Relaxed structures: P4132 Nb3Al2C(100) on Fm-3m HfC(100)

1 cell of Nb3Al2C(100) on 5 of HfC(100), with [001] along [01-3]; the film is strained by +3.4% and +3.4% in the plane and −2.1% along its normal. The learned potential PET-MAD placed the film on the substrate, for up to three pairs of terminations. DFT then relaxed up to 6 Å on each side of the interface, with the rest of the substrate held and the rest of the film rigid, and the same atoms of each slab alone.

The interface (14 Al, 32 C, 25 Hf and 21 Nb atoms), relaxed in r2SCAN+rVV10:
92
Lattice="3.2753 6.5507 0 -6.5507 3.2753 0 0 0 35.84" pbc="T T F"
C -1.639 1.635 6.736
C -4.915 4.91 6.736
C -1.639 4.91 6.736
C 1.636 4.91 6.736
C -1.639 8.185 6.736
Hf -0.001 0 6.817
Hf -3.276 3.275 6.817
Hf -0.001 3.275 6.817
Hf -3.276 6.551 6.817
Hf -0.001 6.551 6.817
C -3.277 3.273 9.02
C -0.002 3.273 9.02
C -3.277 6.548 9.02
C -0.002 6.548 9.02
C 3.273 6.548 9.02
Hf -1.637 1.639 9.075
Hf -4.913 4.914 9.075
Hf -1.637 4.914 9.075
Hf 1.638 4.914 9.075
Hf -1.637 8.189 9.075
Hf 0 0 11.352
C -1.638 1.638 11.352
Hf -3.275 3.275 11.352
Hf 0 3.275 11.352
C -4.913 4.913 11.352
C -1.638 4.913 11.352
C 1.638 4.913 11.352
Hf -3.275 6.551 11.352
Hf 0 6.551 11.352
C -1.638 8.188 11.352
Hf -4.917 4.902 13.6
Hf -1.64 4.914 13.648
Hf 1.63 4.901 13.643
C 0.006 0.018 13.683
Hf -1.639 1.641 13.652
C -3.283 3.291 13.693
C 0.008 3.266 13.717
C -3.297 6.533 13.689
C -0.008 6.553 13.681
Hf -1.637 8.201 13.652
Hf -3.267 3.255 15.92
Hf -0.014 3.273 15.945
C 1.638 4.929 15.949
Hf 3.191 6.531 15.917
Hf -3.241 6.584 15.901
Hf 0.012 6.571 15.907
C -1.664 1.636 15.956
C -1.595 4.901 15.963
C -1.642 8.194 15.962
C -4.872 4.944 16.372
C -5.447 4.318 17.53
Al 1.736 4.972 17.974
Al -1.981 1.92 18.065
Nb -1.536 4.868 18.099
Nb -1.758 8.117 18.17
Nb -4.001 5.48 18.65
Nb 0.097 0.506 19.326
C -2.026 6.449 19.464
Al 0.249 3.541 19.713
Nb 0.235 6.588 19.816
Al -3.914 2.936 20.427
Nb -3.481 7.69 20.522
C 2.068 6.366 21.037
Nb -1.993 5.073 21.145
Al -4.945 5.275 21.371
Nb -1.429 1.991 21.501
Nb 0.748 4.951 22.212
Al -0.994 7.517 22.342
Nb -3.084 9.636 22.731
C -1.136 3.825 22.751
Al -3.423 6.631 23.096
Nb -3.333 3.598 23.306
Nb 0.232 2.533 23.899
Al 1.032 7.337 24.079
C -5.225 3.903 24.474
Nb -1.161 5.244 24.456
Al 1.841 4.902 24.842
Nb -1.702 8.273 25.051
Nb -3.911 5.274 25.653
Al -2.163 2.784 25.842
Nb -0.085 0.65 26.212
C -1.99 6.388 26.195
Al 0.236 3.622 26.576
Nb 0.215 6.638 26.699
Nb -3.36 7.77 27.387
Al -4.133 2.906 27.664
Nb -1.998 4.94 27.742
C 2.134 6.342 27.99
Al -4.962 5.562 28.349
Nb -1.518 1.8 28.431
Nb 0.694 5.103 28.92
Al -1.039 7.235 29.148

The strained slab of P4132 Nb3Al2C(100) alone (14 Al, 7 C and 21 Nb atoms), relaxed in r2SCAN+rVV10:
42
Lattice="3.2753 6.5507 0 -6.5507 3.2753 0 0 0 25.6" pbc="T T F"
Nb -1.177 5.238 7.171
Al 1.774 4.989 7.297
Nb -1.98 8.145 7.437
C -4.638 3.498 7.796
Al -2.487 2.889 8.023
Nb -3.97 5.421 7.995
C -2.101 6.372 8.611
Nb -0.119 0.571 8.71
Al 0.117 3.541 8.877
Nb 0.079 6.693 9.077
Nb -3.428 7.67 9.808
Al -4.276 2.913 9.923
Nb -2.083 4.953 10.311
C 1.954 6.308 10.267
Al -5.075 5.37 10.654
Nb -1.604 1.995 10.828
Nb 0.672 4.989 11.463
Al -1.093 7.442 11.672
C -1.22 3.831 12.024
Nb -3.147 9.647 12.005
Al -3.523 6.638 12.39
Nb -3.433 3.606 12.6
Nb 0.133 2.54 13.193
Al 0.932 7.345 13.373
Nb -1.261 5.252 13.749
C -5.324 3.91 13.768
Al 1.741 4.91 14.135
Nb -1.802 8.28 14.344
Nb -4.011 5.282 14.946
Al -2.263 2.791 15.136
Nb -0.185 0.658 15.505
C -2.09 6.396 15.488
Al 0.137 3.63 15.87
Nb 0.115 6.645 15.992
Nb -3.46 7.777 16.681
Al -4.232 2.914 16.958
Nb -2.098 4.947 17.036
C 2.034 6.349 17.284
Al -5.062 5.569 17.642
Nb -1.617 1.808 17.725
Nb 0.594 5.11 18.214
Al -1.139 7.243 18.442

The interface (14 Al, 32 C, 25 Hf and 21 Nb atoms), relaxed in r2SCAN+rVV10:
92
Lattice="3.2753 6.5507 0 -6.5507 3.2753 0 0 0 35.84" pbc="T T F"
C -1.639 1.635 6.833
C -4.915 4.91 6.833
C -1.639 4.91 6.833
C 1.636 4.91 6.833
C -1.639 8.185 6.833
Hf -0.001 0 6.913
Hf -3.276 3.275 6.913
Hf -0.001 3.275 6.913
Hf -3.276 6.551 6.913
Hf -0.001 6.551 6.913
C -3.277 3.273 9.117
C -0.002 3.273 9.117
C -3.277 6.548 9.117
C -0.002 6.548 9.117
C 3.273 6.548 9.117
Hf -1.637 1.639 9.172
Hf -4.913 4.914 9.172
Hf -1.637 4.914 9.172
Hf 1.638 4.914 9.172
Hf -1.637 8.189 9.172
Hf 0 0 11.449
C -1.638 1.638 11.449
Hf -3.275 3.275 11.449
Hf 0 3.275 11.449
C -4.913 4.913 11.449
C -1.638 4.913 11.449
C 1.638 4.913 11.449
Hf -3.275 6.551 11.449
Hf 0 6.551 11.449
C -1.638 8.188 11.449
Hf -1.652 1.646 13.738
Hf -4.909 4.91 13.741
Hf -1.656 4.914 13.749
Hf 1.647 4.893 13.729
Hf -1.633 8.181 13.73
C -3.277 3.27 13.836
C -0.006 3.269 13.776
C -3.266 6.54 13.791
C 0.002 6.563 13.769
C -3.275 9.812 13.762
Hf 3.259 6.521 15.939
Hf -0.047 3.322 15.987
C -4.942 4.908 16.002
C 1.635 4.894 16.03
Hf 0.009 6.532 15.97
Hf -3.254 3.253 16.124
C -1.577 4.946 16.066
Hf -3.232 6.536 16.092
C -1.647 1.624 16.174
C -1.654 8.147 16.256
Nb -5.094 5.017 18.044
Al 1.522 4.96 18.037
C -3.11 5.436 18.326
Nb -1.546 1.328 18.387
Al -2.289 8.851 18.43
Nb -1.174 6.125 18.735
Nb -3.103 3.532 19.486
Al -0.184 3.537 19.577
C 0.226 7.799 19.876
Nb -3.757 6.524 20.127
Al -5.964 4.319 20.486
Nb 1.343 5.907 20.6
Nb -1.504 8.063 21.128
Al -1.448 5.066 21.366
Nb -1.836 2.071 21.746
C -3.744 7.938 21.759
Al -3.887 4.264 22.115
Nb 0.882 3.483 22.32
Nb 3.104 6.461 22.948
Al 0.05 6.377 23.12
C -0.459 2.094 23.483
Nb -2.929 6.734 23.48
Al -4.034 2.258 23.844
Nb -1.553 4.004 24.052
Nb -5.111 5.07 24.613
Al 1.345 4.86 24.859
Nb -1.574 1.271 25.223
C -2.889 5.311 25.203
Al -2.78 8.934 25.595
Nb -1.013 6.482 25.832
Nb -3.248 3.429 26.356
Al -0.183 3.544 26.561
Nb -3.794 6.407 26.861
C 0.242 7.793 27.046
Al -5.992 4.386 27.348
Nb 1.424 5.912 27.529
Nb -1.8 8.155 28.118
Nb -1.864 2.219 28.419
Al -1.327 5.056 28.407
C -3.819 7.776 28.598
Al -3.9 4.235 28.966
Nb 1.113 3.461 29.094

The strained slab of P4132 Nb3Al2C(100) alone (14 Al, 7 C and 21 Nb atoms), relaxed in r2SCAN+rVV10:
42
Lattice="3.2753 6.5507 0 -6.5507 3.2753 0 0 0 25.6" pbc="T T F"
Nb -5.017 5.181 7.187
Al 1.362 4.861 7.277
C -3.091 5.361 7.649
Nb -1.519 1.132 7.913
Al -2.655 9.003 7.901
Nb -1.203 6.14 8.189
Nb -3.199 3.432 8.732
Al -0.238 3.494 8.916
C 0.189 7.738 9.222
Nb -3.842 6.438 9.416
Al -5.934 4.377 9.732
Nb 1.352 5.85 9.927
Nb -1.559 8.012 10.452
Al -1.503 5.003 10.698
Nb -1.881 2.038 11.044
C -3.773 7.867 11.079
Al -3.932 4.199 11.416
Nb 0.849 3.429 11.644
Nb 3.079 6.427 12.273
Al 0.017 6.331 12.436
C -0.492 2.048 12.8
Nb -2.962 6.688 12.797
Al -4.067 2.212 13.161
Nb -1.586 3.958 13.369
Nb -5.144 5.024 13.93
Al 1.312 4.814 14.176
Nb -1.607 1.225 14.54
C -2.922 5.266 14.52
Al -2.813 8.888 14.911
Nb -1.046 6.436 15.149
Nb -3.281 3.383 15.673
Al -0.216 3.498 15.878
Nb -3.827 6.361 16.178
C 0.209 7.747 16.363
Al 0.525 1.065 16.665
Nb 1.391 5.866 16.845
Nb -1.833 8.109 17.435
Nb -1.897 2.173 17.735
Al -1.36 5.01 17.724
C -3.852 7.73 17.915
Al -3.933 4.189 18.282
Nb 1.08 3.415 18.41

The interface (14 Al, 32 C, 25 Hf and 21 Nb atoms), relaxed in r2SCAN+rVV10:
92
Lattice="3.2753 6.5507 0 -6.5507 3.2753 0 0 0 35.84" pbc="T T F"
C -1.639 1.635 6.885
C -4.915 4.91 6.885
C -1.639 4.91 6.885
C 1.636 4.91 6.885
C -1.639 8.185 6.885
Hf -0.001 0 6.965
Hf -3.276 3.275 6.965
Hf -0.001 3.275 6.965
Hf -3.276 6.551 6.965
Hf -0.001 6.551 6.965
Hf -1.637 1.639 9.224
C -3.277 3.273 9.169
C -0.002 3.273 9.169
Hf -4.913 4.914 9.224
Hf -1.637 4.914 9.224
Hf 1.638 4.914 9.224
C -3.277 6.548 9.169
C -0.002 6.548 9.169
C 3.273 6.548 9.169
Hf -1.637 8.189 9.224
Hf 0 0 11.501
C -1.638 1.638 11.501
Hf -3.275 3.275 11.501
Hf 0 3.275 11.501
C -4.913 4.913 11.501
C -1.638 4.913 11.501
C 1.638 4.913 11.501
Hf -3.275 6.551 11.501
Hf 0 6.551 11.501
C -1.638 8.188 11.501
Hf -1.627 1.66 13.776
C -6.544 3.272 13.824
C 0.006 3.277 13.847
Hf -4.907 4.92 13.813
Hf -1.654 4.906 13.792
Hf 1.644 4.889 13.792
C 0.001 6.549 13.779
Hf -1.647 8.2 13.79
C -3.275 3.284 13.877
C -3.285 6.553 13.857
Hf 0.001 6.563 15.903
Hf -3.246 9.808 16.012
C -1.642 1.627 16.061
Hf -0.002 3.291 16.114
C -1.627 4.949 16.084
Hf -3.303 6.54 16.127
Hf -3.261 3.281 16.157
C -4.909 4.912 16.219
C -1.654 8.196 16.174
C 1.62 4.913 16.258
Al -1.14 5.311 17.968
Nb -1.775 1.065 18.082
Al -5.391 4.956 18.326
Nb -1.844 8.37 18.371
Nb 1.586 4.778 18.754
C -3.157 2.372 18.934
Al -3.07 5.909 19.407
Nb -1.187 3.251 19.586
Nb -0.119 6.836 20.191
Al -0.245 0.415 20.275
C 0.266 4.706 20.605
Nb -3.922 3.347 20.718
Al -2.776 7.861 21.071
Nb 1.293 2.811 21.175
Nb -1.705 4.987 21.847
Al -1.59 1.942 22.047
C -3.889 4.772 22.42
Nb 1.323 5.528 22.409
Al -0.755 7.726 22.794
Nb -5.801 3.648 22.971
Nb -3.567 6.639 23.57
Al -0.055 3.275 23.777
Nb -3.034 3.631 24.138
C 2.712 5.542 24.141
Al -0.858 5.701 24.48
Nb -1.668 0.893 24.697
Nb -1.955 8.482 25.328
Al -5.335 4.998 25.494
Nb 1.605 4.686 25.84
C -3.029 2.213 25.859
Al -2.889 5.798 26.241
Nb -1.116 3.309 26.387
Nb -0.076 6.884 27.048
Al -0.246 0.426 27.269
Nb -3.824 3.398 27.477
C 0.189 4.71 27.505
Al -2.809 7.635 28.097
Nb 1.153 2.874 28.22
C -3.461 5.421 28.362
Nb -1.542 4.8 28.75
Al -1.714 1.999 28.901
Nb 1.355 5.599 29.008

The strained slab of P4132 Nb3Al2C(100) alone (14 Al, 7 C and 21 Nb atoms), relaxed in r2SCAN+rVV10:
42
Lattice="3.2753 6.5507 0 -6.5507 3.2753 0 0 0 25.6" pbc="T T F"
Al -0.695 5.715 7.154
Nb 1.458 7.34 7.412
Al -5.554 4.958 7.949
Nb -1.803 8.441 7.885
C -3.084 2.267 8.29
Nb 1.593 4.717 8.559
Al -2.927 5.822 8.647
Nb -1.221 3.264 8.936
Al -0.337 0.388 9.736
Nb -0.054 6.966 9.669
Nb -3.899 3.353 10.094
C 0.142 4.759 10.057
Al -2.771 7.808 10.465
Nb 1.22 2.789 10.626
Nb -1.701 4.981 11.266
Al -1.597 1.986 11.473
C -3.888 4.784 11.813
Nb 1.321 5.534 11.843
Al -0.767 7.753 12.243
Nb -5.795 3.658 12.405
Nb -3.571 6.649 13.002
Al -0.058 3.284 13.21
Nb -3.037 3.641 13.57
C 2.708 5.551 13.573
Al -0.861 5.71 13.912
Nb -1.671 0.902 14.13
Nb -1.959 8.491 14.76
Al -5.338 5.008 14.926
C -3.032 2.222 15.291
Nb 1.601 4.695 15.272
Al -2.893 5.808 15.673
Nb -1.12 3.318 15.82
Nb -0.08 6.893 16.48
Al -0.249 0.436 16.702
Nb -3.828 3.407 16.909
C 0.185 4.719 16.938
Al -2.812 7.644 17.529
Nb 1.15 2.883 17.652
C -3.464 5.431 17.794
Nb -1.545 4.809 18.182
Al -1.717 2.008 18.334
Nb 1.351 5.608 18.44
